Relaxed structures from a DFT study of the reaction H* + H* → H2(g) (recombinative desorption) at two top atoms that surface each other across a trough (Al-H and N-H) on otherwise clean AlN(10-10)

They can include metastable forms and reference structures, such as a clean host or a free molecule. Learned potentials proposed many of the starting structures, and made any amorphous part.

A slab (Al48H18N48), relaxed in r2SCAN+rVV10 with the first 48 atoms held:
114
Lattice="12.4152 0 0 0 9.9456 0 0 0 22.5" pbc="T T F"
H 0 4.48 6
H 3.104 4.48 6
H 6.208 4.48 6
H 9.311 4.48 6
H 0 9.453 6
H 3.104 9.453 6
H 6.208 9.453 6
H 9.311 9.453 6
H 0 2.213 6.542
H 3.104 2.213 6.542
H 6.208 2.213 6.542
H 9.311 2.213 6.542
H 0 7.186 6.542
H 3.104 7.186 6.542
H 6.208 7.186 6.542
H 9.311 7.186 6.542
Al 0 0 7.501
Al 3.104 0 7.501
Al 6.208 0 7.501
Al 9.311 0 7.501
N 0 1.898 7.501
N 3.104 1.898 7.501
N 6.208 1.898 7.501
N 9.311 1.898 7.501
Al 0 4.973 7.501
Al 3.104 4.973 7.501
Al 6.208 4.973 7.501
Al 9.311 4.973 7.501
N 0 6.871 7.501
N 3.104 6.871 7.501
N 6.208 6.871 7.501
N 9.311 6.871 7.501
Al 1.552 2.486 8.397
Al 4.656 2.486 8.397
Al 7.76 2.486 8.397
Al 10.863 2.486 8.397
N 1.552 4.385 8.397
N 4.656 4.385 8.397
N 7.76 4.385 8.397
N 10.863 4.385 8.397
Al 1.552 7.459 8.397
Al 4.656 7.459 8.397
Al 7.76 7.459 8.397
Al 10.863 7.459 8.397
N 1.552 9.357 8.397
N 4.656 9.357 8.397
N 7.76 9.357 8.397
N 10.863 9.357 8.397
N 1.563 1.876 10.184
N 4.656 1.875 10.173
N 7.748 1.877 10.184
N 10.863 1.875 10.182
Al 1.551 4.932 10.193
Al 4.656 4.932 10.194
Al 7.761 4.932 10.193
Al 10.863 4.934 10.196
N 1.548 6.849 10.173
N 4.656 6.848 10.174
N 7.763 6.849 10.173
N 10.863 6.848 10.176
Al 1.554 9.918 10.198
Al 4.656 9.925 10.188
Al 7.757 9.918 10.198
Al 10.863 9.913 10.2
Al 3.099 7.448 11.03
Al 6.212 7.448 11.03
Al 9.314 7.455 11.042
Al 12.413 7.455 11.042
Al 0.007 2.479 11.052
Al 3.126 2.485 11.082
Al 6.185 2.485 11.082
Al 9.304 2.479 11.052
N -0.001 4.364 11.084
N 3.101 4.369 11.072
N 6.21 4.369 11.072
N 9.312 4.364 11.084
N 0.005 9.34 11.094
N 3.12 9.335 11.104
N 6.191 9.335 11.104
N 9.306 9.34 11.094
N 0.004 1.851 12.893
N 3.128 1.867 12.893
N 6.183 1.867 12.893
N 9.307 1.852 12.893
Al 3.106 4.903 12.935
Al 6.205 4.903 12.934
N 3.083 6.825 12.852
N 6.229 6.825 12.851
N 9.316 6.823 12.873
N 12.411 6.823 12.873
Al 3.06 9.938 12.925
Al 6.251 9.938 12.926
Al 0.001 4.919 12.954
Al 9.311 4.919 12.953
Al -0.001 9.9 12.972
Al 9.312 9.9 12.971
Al 1.571 2.591 13.533
Al 7.74 2.592 13.533
Al 10.863 2.595 13.53
Al 4.656 7.401 13.521
Al 1.542 7.558 13.514
Al 7.769 7.557 13.514
Al 10.863 7.559 13.524
N 1.552 4.345 13.716
N 7.759 4.345 13.716
N 10.863 4.345 13.724
N 4.656 4.409 13.707
N 1.56 9.306 13.739
N 7.751 9.306 13.739
N 10.863 9.307 13.735
N 4.656 9.234 13.763
Al 4.656 2.587 13.871
H 4.655 9.609 14.714
H 4.657 1.876 15.322
